Relaxed structures from a DFT study of Cl on O's site in amorphous In-Ga-Zn oxide (In:Ga:Zn = 3:1:1)

They can include metastable forms and reference structures, such as a clean host or a free molecule. Learned potentials proposed many of the starting structures, and made any amorphous part.

A periodic cell (ClGa14In42O97Zn14, charge +1), relaxed in r2SCAN:
168
Lattice="12.9744 0 0 0 12.9744 0 0 0 12.9744" pbc="T T T"
Ga 11.982 4.235 0.035
O 9.096 6.734 0.045
O 2.922 7.889 0.101
O 1.59 0.755 0.261
In 1.03 6.897 0.472
O 4.663 0.426 0.597
In 3.306 1.951 0.573
O 10.108 4.225 0.586
O 11.916 2.413 0.706
O 5.016 3.321 0.713
O 8.094 1.48 0.759
In 10.539 11.68 0.868
O 0.333 4.987 1.069
O 12.411 10.66 1.143
O 5.878 7.461 1.26
In 1.021 12.076 1.285
In 9.954 2.235 1.424
Zn 5.052 5.287 1.394
O 2.508 10.719 1.431
O 11.774 7.336 1.526
In 6.254 9.608 1.473
Zn 9.022 5.465 1.622
In 6.909 2.94 1.704
O 7.018 5.047 1.669
Zn 3.618 7.652 1.955
O 9.49 10.444 2.17
O 10.289 0.26 2.28
O 3.433 5.734 2.287
O 6.757 11.589 2.266
O 1.378 7.771 2.396
O 2.723 2.294 2.497
In 12.692 9.055 2.55
In 5.298 12.955 2.461
Zn 12.218 5.704 2.592
O 4.379 9.268 2.733
O 8.753 3.115 2.905
Zn 6.925 6.855 2.91
O 8.943 6.72 3.066
O 5.847 1.838 3.159
In 2.434 4.167 3.213
Ga 3.077 10.513 3.235
In 8.588 12.041 3.242
O 0.452 12.85 3.167
O 7.1 8.919 3.298
O 3.554 12.36 3.435
In 9.213 8.872 3.608
Zn 11.602 0.461 3.709
O 11.087 4.736 3.812
O 1.255 10.127 3.842
O 0.756 5.206 3.909
In 2.074 0.956 3.978
Zn 1.605 6.895 4.124
O 11.338 8.704 4.063
Zn 5.293 8.673 4.409
O 8.419 0.533 4.711
Ga 5.145 2.507 4.699
O 4.073 4.026 4.682
O 6.031 6.739 4.677
O 1.36 2.772 4.827
In 9.745 5.934 4.849
O 11.205 1.973 4.904
In 9.057 2.538 4.868
O 3.31 7.475 4.886
O 8.969 10.653 4.851
Ga 0.357 11.396 4.919
O 11.582 11.908 4.92
In 12.482 3.778 5.03
O 3.731 10.316 5.163
O 3.817 1.38 5.328
Zn 4.175 12.392 5.43
O 9.057 7.821 5.559
In 4.344 5.85 5.667
O 1.591 12.561 5.652
O 6.621 2.59 5.809
O 8.606 4.453 5.814
In 2.161 9.04 5.837
Zn 7.358 10.555 5.807
O 0.719 7.422 5.915
O 6.011 11.965 5.888
In 11.731 8.248 6.025
O 6.197 9.076 6.272
O 0.362 10.083 6.338
In 7.256 7.273 6.412
In 10.25 11.315 6.413
In 2.672 2.901 6.472
O 11.158 6.255 6.46
In 7.366 0.543 6.553
Ga 7.073 4.108 6.79
O 2.552 5.125 6.908
In 11.399 1.441 7.027
O 9.232 1.808 7.098
O 12.367 3.33 7.057
O 5.94 5.612 7.123
Zn 0.849 6.034 7.242
In 4.812 10.35 7.186
O 8.361 11.672 7.309
Ga 2.006 12.711 7.442
O 10.897 9.559 7.462
O 3.796 12.211 7.534
O 4.338 3.427 7.64
O 3.261 9.05 7.6
O 1.724 1.51 7.713
O 11.518 12.432 7.754
O 8.146 6.643 8.223
In 10.196 6.171 8.303
In 12.816 10.301 8.343
O 6.418 0.893 8.402
O 7.197 3.589 8.574
Ga 3.392 4.811 8.666
O 12.763 5.689 8.774
O 1.377 11.632 8.818
Ga 5.496 2.604 8.885
Ga 2.607 8.378 9.122
O 5.811 10.694 9.056
O 11.368 1.816 9.189
In 9.141 2.444 9.154
In 12.335 3.689 9.156
O 0.779 8.541 9.179
O 3.203 6.599 9.266
Zn 10.101 9.275 9.302
In 7.752 11.743 9.287
O 1.88 3.872 9.427
O 10.215 4.386 9.383
In 6.626 5.729 9.409
In 4.861 12.707 9.356
Zn 2.28 1.938 9.54
O 4.135 1.622 9.733
O 10.798 7.575 9.694
O 9.124 0.243 9.873
O 4.853 4.495 9.932
In 11.19 12.788 9.912
O 11.559 10.666 9.999
O 8.517 9.972 10.108
In 12.733 7.016 10.368
O 0.963 0.815 10.47
O 5.886 7.446 10.611
O 3.541 8.998 10.618
Ga 1.818 12.167 10.572
In 5.805 9.511 10.827
O 3.603 11.963 10.888
O 6.592 12.428 10.987
O 9.307 2.553 11.245
Ga 1.618 4.273 11.225
O 7.623 5.365 11.175
Cl 6.393 2.457 11.267
In 3.761 6.927 11.315
O 12.897 3.488 11.381
In 9.51 4.687 11.5
O 1.594 6.067 11.497
In 8.238 0.683 11.822
Ga 4.782 3.94 11.827
O 11.434 5.799 11.876
In 12.307 10.159 11.905
O 1.241 10.974 11.861
O 2.982 3.337 11.991
Ga 8.797 10.005 11.957
O 12.809 8.142 12.15
O 11.685 12.605 12.066
In 12.897 1.398 12.186
Zn 5.111 12.222 12.226
O 4.935 5.667 12.422
O 10.422 9.267 12.429
In 7.008 6.875 12.514
O 7.302 9.116 12.493
In 2.97 9.931 12.512
O 8.974 11.759 12.497
O 5.028 10.302 12.705
Ga 10.817 7.427 12.875

A periodic cell (ClGa14In42O97Zn14, charge +1), relaxed in HSE06:
168
Lattice="12.9744 0 0 0 12.9744 0 0 0 12.9744" pbc="T T T"
Ga 11.954 4.233 -0.001
O 9.093 6.804 0.066
O 2.868 7.879 0.131
O 1.556 0.775 0.307
In 0.962 6.907 0.454
O 4.615 0.416 0.595
In 3.291 1.964 0.583
O 11.867 2.41 0.639
O 10.079 4.234 0.568
O 8.086 1.515 0.729
O 5.014 3.32 0.712
In 10.532 11.665 0.883
O 0.282 4.999 1.038
O 5.979 7.462 1.212
O 12.415 10.674 1.152
In 1.02 12.089 1.318
In 9.939 2.233 1.41
Zn 5.085 5.341 1.367
O 2.49 10.725 1.448
O 11.784 7.355 1.505
In 6.234 9.594 1.461
Zn 8.986 5.499 1.589
In 6.9 2.937 1.714
O 7.015 5.019 1.746
Zn 3.445 7.647 2.055
O 9.503 10.447 2.201
O 10.286 0.255 2.272
O 3.472 5.721 2.31
O 6.745 11.586 2.263
O 1.33 7.733 2.417
In 5.29 12.951 2.435
O 2.721 2.296 2.508
Zn 12.208 5.683 2.581
In 12.677 9.063 2.561
O 4.356 9.24 2.717
O 8.761 3.066 2.906
Zn 6.94 6.867 2.91
O 5.843 1.82 3.15
O 8.959 6.726 3.074
In 2.48 4.165 3.225
Ga 3.081 10.509 3.244
O 0.472 12.861 3.188
O 7.098 8.942 3.285
In 8.572 12.022 3.251
O 3.577 12.347 3.448
In 9.205 8.869 3.623
Zn 11.596 0.43 3.714
O 1.259 10.12 3.842
O 11.108 4.752 3.852
O 0.769 5.145 3.887
In 2.091 0.957 3.992
O 11.338 8.683 4.072
Zn 1.517 6.862 4.176
Zn 5.325 8.721 4.398
O 8.421 0.516 4.717
Ga 5.157 2.49 4.694
O 4.095 4.016 4.689
O 6.002 6.787 4.669
O 11.201 1.958 4.907
In 9.058 2.519 4.86
O 1.381 2.754 4.859
In 9.729 5.922 4.854
O 3.244 7.433 4.882
O 8.975 10.649 4.866
Ga 0.386 11.387 4.936
O 11.609 11.878 4.923
In 12.496 3.737 5.019
O 3.755 10.275 5.161
O 3.83 1.374 5.326
Zn 4.189 12.38 5.437
In 4.345 5.853 5.636
O 9.018 7.802 5.553
O 1.621 12.554 5.655
O 6.623 2.57 5.807
O 8.591 4.432 5.785
In 2.18 9.014 5.849
Zn 7.382 10.56 5.861
O 6.018 11.957 5.919
O 0.692 7.415 5.953
In 11.715 8.226 6.03
O 6.212 9.085 6.302
In 7.227 7.269 6.406
O 0.422 10.083 6.351
In 10.267 11.319 6.407
In 2.703 2.892 6.482
O 11.099 6.273 6.486
In 7.372 0.537 6.554
Ga 7.068 4.096 6.778
O 2.586 5.121 6.916
In 11.374 1.456 7.031
O 12.356 3.322 7.05
O 9.225 1.817 7.098
O 5.934 5.597 7.079
In 4.818 10.34 7.202
Zn 0.889 6.022 7.277
O 8.383 11.686 7.32
O 10.939 9.574 7.437
Ga 2.019 12.71 7.445
O 3.802 12.187 7.541
O 4.353 3.412 7.649
O 3.276 9.034 7.612
O 1.777 1.506 7.724
O 11.49 12.462 7.737
O 8.099 6.635 8.216
In 10.132 6.174 8.305
In 12.861 10.265 8.34
O 6.434 0.888 8.399
O 7.205 3.593 8.562
Ga 3.42 4.804 8.67
O 12.801 5.66 8.799
O 1.364 11.646 8.815
Ga 5.517 2.611 8.895
In 9.136 2.439 9.141
In 12.304 3.69 9.145
Ga 2.627 8.354 9.134
O 5.816 10.694 9.071
O 11.366 1.815 9.192
O 0.801 8.514 9.174
O 3.222 6.588 9.297
Zn 10.144 9.296 9.285
In 7.75 11.756 9.287
In 4.873 12.717 9.339
O 1.925 3.874 9.435
O 10.204 4.388 9.361
In 6.612 5.731 9.419
Zn 2.319 1.945 9.553
O 10.803 7.574 9.645
O 4.178 1.624 9.752
O 9.124 0.246 9.875
O 4.881 4.492 9.925
In 11.174 12.775 9.888
O 11.607 10.668 9.973
O 8.584 10.028 10.085
In 12.712 7.01 10.352
O 1.026 0.819 10.501
O 5.88 7.465 10.609
O 3.525 8.98 10.65
Ga 1.832 12.152 10.566
In 5.748 9.521 10.832
O 3.62 11.959 10.847
O 6.598 12.45 10.987
O 9.289 2.559 11.213
Ga 1.611 4.279 11.214
O 7.668 5.433 11.155
Cl 6.421 2.507 11.27
O 12.895 3.488 11.358
In 3.734 6.924 11.352
In 9.505 4.665 11.479
O 1.571 6.07 11.504
In 8.231 0.694 11.813
Ga 4.772 3.935 11.839
O 1.261 10.952 11.849
O 11.396 5.802 11.854
Ga 8.801 10.055 11.93
In 12.31 10.191 11.898
O 2.971 3.345 12.003
O 11.702 12.588 12.025
O 12.764 8.15 12.117
In 12.9 1.385 12.169
Zn 5.089 12.232 12.206
O 4.931 5.668 12.4
O 7.287 9.186 12.437
O 10.422 9.316 12.425
In 7.051 6.958 12.454
O 8.987 11.793 12.51
In 2.952 9.909 12.553
O 4.996 10.304 12.712
Ga 10.812 7.461 12.864

A periodic cell (ClGa14In42O97Zn14, charge -1), relaxed in r2SCAN:
168
Lattice="12.9744 0 0 0 12.9744 0 0 0 12.9744" pbc="T T T"
O 10.521 1.127 0.001
Ga 12.106 4.367 0.083
O 3.04 7.918 0.092
O 1.503 0.744 0.23
In 1.146 7.034 0.421
In 3.234 1.934 0.526
O 5.052 3.221 0.611
O 10.246 4.243 0.574
O 4.502 0.339 0.663
In 10.54 11.973 0.852
O 12.394 2.718 1.056
O 0.432 5.212 1.069
O 12.339 10.753 1.163
O 5.916 7.434 1.26
In 1.031 12.051 1.266
Zn 5.115 5.099 1.379
O 2.484 10.664 1.431
In 7.096 2.745 1.487
In 6.295 9.646 1.456
Zn 9.015 5.384 1.594
O 11.616 7.434 1.573
In 10.409 2.368 1.67
O 7.05 4.905 1.686
Zn 3.897 7.583 1.844
O 9.549 10.508 2.144
O 3.509 5.706 2.235
O 6.767 11.629 2.283
O 1.266 7.822 2.378
In 5.288 0.007 2.496
O 10.239 0.301 2.519
O 2.775 2.304 2.484
In 12.614 9.132 2.513
Zn 12.268 5.835 2.584
O 4.418 9.258 2.721
O 8.87 3.032 2.875
Zn 6.954 6.807 2.879
O 8.947 6.689 3.012
O 5.906 1.874 3.101
In 2.429 4.184 3.164
O 7.144 8.903 3.246
Ga 3.078 10.478 3.213
O 0.459 12.845 3.166
In 8.605 12.019 3.291
O 3.541 12.339 3.44
In 9.239 8.887 3.559
Zn 11.646 0.436 3.818
O 11.136 4.764 3.752
In 2.073 0.961 3.948
O 0.789 5.226 3.91
O 1.253 10.118 3.856
Zn 1.619 6.938 4.046
O 11.329 8.741 4.075
Zn 5.345 8.656 4.359
Ga 5.152 2.525 4.622
O 6.035 6.705 4.636
O 4.06 4.03 4.657
O 8.382 0.516 4.766
O 1.356 2.773 4.805
In 9.744 5.905 4.797
O 11.209 2.003 4.938
In 9.033 2.503 4.879
O 3.308 7.456 4.851
O 8.972 10.628 4.887
Ga 0.39 11.383 4.945
In 12.496 3.808 5.02
O 11.612 11.867 4.971
O 3.712 10.291 5.138
O 3.83 1.391 5.285
Zn 4.129 12.389 5.438
O 9.062 7.787 5.51
In 4.33 5.845 5.649
O 1.59 12.587 5.656
O 6.587 2.574 5.799
O 8.565 4.45 5.772
In 2.147 9.011 5.81
O 5.987 11.952 5.85
O 0.699 7.415 5.884
Zn 7.372 10.568 5.875
In 11.716 8.243 6.015
O 6.214 9.046 6.184
O 11.156 6.236 6.418
In 7.263 7.247 6.365
O 0.405 10.095 6.38
In 10.252 11.32 6.447
In 2.674 2.884 6.453
In 7.315 0.527 6.564
Ga 7.04 4.09 6.775
O 2.546 5.119 6.904
In 11.382 1.508 7.064
O 9.206 1.843 7.111
O 12.36 3.394 7.062
O 5.927 5.612 7.107
In 4.786 10.295 7.098
Zn 0.844 6.036 7.224
O 10.896 9.546 7.445
O 8.37 11.698 7.354
O 3.719 12.15 7.495
Ga 1.953 12.725 7.467
O 4.337 3.423 7.618
O 3.266 8.966 7.55
O 1.649 1.532 7.688
O 11.475 12.497 7.764
O 8.133 6.642 8.192
In 10.194 6.207 8.26
O 6.405 0.793 8.433
In 12.84 10.265 8.372
O 7.15 3.555 8.551
Ga 3.394 4.783 8.66
O 12.785 5.728 8.782
Ga 5.45 2.525 8.872
O 5.811 10.626 8.861
O 1.289 11.721 8.888
Ga 2.652 8.342 9.107
O 0.821 8.508 9.149
O 11.322 1.876 9.218
In 9.097 2.514 9.151
In 12.313 3.739 9.178
O 3.318 6.575 9.249
Zn 10.058 9.301 9.328
In 7.748 11.882 9.342
In 4.774 12.557 9.343
O 1.868 3.885 9.428
O 10.225 4.459 9.364
In 6.606 5.734 9.383
O 4.022 1.504 9.541
Zn 2.177 1.932 9.549
O 10.792 7.596 9.655
O 4.882 4.401 9.925
O 11.509 10.611 9.93
In 11.194 12.794 9.905
O 9.113 0.354 10.031
O 8.484 10.05 10.136
In 12.728 7.065 10.38
O 0.854 0.922 10.559
O 5.925 7.534 10.608
O 3.559 9.01 10.581
Ga 1.702 12.267 10.682
In 5.915 9.664 10.797
O 3.502 12.002 10.95
O 6.353 11.95 10.919
O 7.58 5.373 11.144
Cl 6.214 2.066 11.202
O 9.098 2.843 11.177
Ga 1.615 4.301 11.229
In 3.847 6.96 11.299
O 12.865 3.558 11.42
In 9.54 4.855 11.508
O 1.643 6.108 11.455
Ga 4.818 3.889 11.793
O 11.472 5.912 11.883
In 12.262 10.213 11.904
O 1.248 10.938 11.883
O 11.898 12.359 11.89
O 2.98 3.335 11.956
Ga 8.798 10.095 11.999
In 8.596 1.024 12.118
O 12.874 8.221 12.153
In 12.67 1.43 12.336
O 10.398 9.24 12.346
Zn 5.074 12.236 12.278
O 4.966 5.631 12.402
In 6.995 6.908 12.468
O 7.349 9.127 12.545
In 3 9.967 12.462
O 8.9 11.839 12.553
O 5.034 10.28 12.748
Ga 10.778 7.468 12.895
O 9.082 6.658 12.959

A periodic cell (ClGa14In42O97Zn14, charge -1), relaxed in HSE06:
168
Lattice="12.9744 0 0 0 12.9744 0 0 0 12.9744" pbc="T T T"
O 10.539 1.089 0.007
Ga 12.088 4.373 0.054
O 3.021 7.909 0.108
O 1.482 0.744 0.275
In 1.122 7.047 0.409
In 3.216 1.938 0.53
O 5.046 3.201 0.592
O 10.235 4.248 0.563
O 4.483 0.346 0.65
In 10.522 11.964 0.873
O 12.375 2.723 1.008
O 0.379 5.246 1.043
O 5.942 7.439 1.245
O 12.328 10.772 1.159
In 1.026 12.052 1.3
Zn 5.13 5.065 1.365
In 6.294 9.653 1.446
O 2.471 10.667 1.434
In 7.111 2.717 1.462
In 10.408 2.356 1.637
Zn 8.993 5.384 1.594
O 11.555 7.461 1.571
O 7.05 4.86 1.705
Zn 3.936 7.558 1.827
O 3.541 5.689 2.25
O 9.56 10.511 2.181
O 6.766 11.635 2.288
O 1.165 7.792 2.383
In 5.282 0.004 2.465
O 10.243 0.292 2.528
O 2.766 2.303 2.487
In 12.556 9.134 2.509
Zn 12.268 5.856 2.58
O 4.415 9.252 2.707
O 8.903 3.011 2.865
Zn 6.96 6.818 2.88
O 8.941 6.681 3.029
O 5.914 1.855 3.083
In 2.474 4.176 3.185
O 7.145 8.92 3.225
Ga 3.077 10.468 3.212
O 0.477 12.85 3.186
In 8.6 12.016 3.305
O 3.562 12.326 3.441
In 9.224 8.888 3.586
Zn 11.643 0.414 3.836
O 11.17 4.813 3.809
O 0.824 5.184 3.899
O 1.258 10.109 3.856
In 2.09 0.958 3.958
Zn 1.585 6.927 4.047
O 11.313 8.735 4.096
Zn 5.364 8.699 4.353
Ga 5.174 2.504 4.609
O 6.006 6.742 4.625
O 4.094 4.017 4.656
O 8.399 0.516 4.776
O 1.38 2.755 4.834
In 9.733 5.911 4.815
O 11.213 2.003 4.944
In 9.045 2.498 4.86
O 3.27 7.429 4.857
O 8.969 10.638 4.905
In 12.521 3.786 5.012
Ga 0.416 11.371 4.956
O 11.639 11.845 4.986
O 3.73 10.26 5.136
O 3.846 1.384 5.273
Zn 4.146 12.377 5.438
O 9.006 7.776 5.504
In 4.331 5.842 5.622
O 8.557 4.431 5.745
O 1.615 12.578 5.657
O 6.592 2.554 5.797
In 2.16 8.99 5.813
O 0.691 7.403 5.906
Zn 7.386 10.576 5.931
O 5.999 11.956 5.874
In 11.729 8.236 6.025
O 6.217 9.057 6.202
In 7.224 7.245 6.359
O 0.448 10.091 6.393
In 10.265 11.324 6.447
In 2.712 2.871 6.459
O 11.096 6.279 6.457
In 7.333 0.526 6.567
Ga 7.042 4.073 6.764
O 2.585 5.108 6.906
In 11.348 1.538 7.071
O 9.196 1.864 7.124
O 12.348 3.4 7.057
O 5.923 5.592 7.064
In 4.781 10.283 7.108
Zn 0.888 6.029 7.254
O 10.928 9.563 7.426
O 8.389 11.709 7.374
O 3.722 12.13 7.498
Ga 1.965 12.724 7.466
O 4.357 3.403 7.632
O 3.261 8.966 7.561
O 1.7 1.53 7.69
O 11.434 12.538 7.755
O 8.079 6.646 8.189
In 10.126 6.226 8.27
O 6.421 0.774 8.43
In 12.874 10.241 8.375
O 7.154 3.553 8.542
Ga 3.421 4.779 8.661
O 12.833 5.713 8.814
Ga 5.476 2.501 8.867
O 5.798 10.612 8.869
O 1.266 11.741 8.881
Ga 2.661 8.332 9.118
O 11.316 1.888 9.222
In 9.092 2.516 9.163
In 12.272 3.759 9.17
O 0.832 8.496 9.155
O 3.327 6.574 9.259
Zn 10.083 9.323 9.316
In 4.778 12.545 9.332
O 1.915 3.888 9.431
O 10.205 4.477 9.352
In 6.591 5.729 9.388
In 7.743 11.896 9.353
O 4.058 1.489 9.55
Zn 2.215 1.943 9.549
O 10.795 7.603 9.62
O 4.894 4.428 9.926
O 11.537 10.612 9.908
In 11.164 12.79 9.883
O 9.102 0.363 10.049
O 8.515 10.084 10.121
In 12.708 7.069 10.377
O 0.919 0.943 10.592
O 5.911 7.548 10.621
O 3.546 8.995 10.604
Ga 1.696 12.26 10.677
In 5.877 9.672 10.803
O 6.337 11.941 10.91
O 3.496 11.988 10.918
O 7.599 5.418 11.124
Cl 6.238 2.109 11.179
O 9.116 2.849 11.176
Ga 1.61 4.31 11.21
In 3.835 6.951 11.311
O 12.858 3.578 11.393
In 9.526 4.856 11.512
O 1.643 6.112 11.463
Ga 4.8 3.887 11.789
O 11.918 12.375 11.825
O 11.433 5.931 11.868
In 12.258 10.229 11.893
O 1.25 10.924 11.871
O 2.964 3.343 11.968
Ga 8.794 10.114 11.979
O 12.867 8.231 12.138
In 8.605 1.046 12.152
In 12.684 1.42 12.321
O 10.393 9.252 12.326
Zn 5.032 12.235 12.256
O 4.963 5.628 12.396
In 6.996 6.938 12.445
O 7.338 9.159 12.525
In 2.982 9.95 12.48
O 8.91 11.842 12.562
O 5.011 10.278 12.751
Ga 10.745 7.48 12.893
O 9.055 6.669 12.968
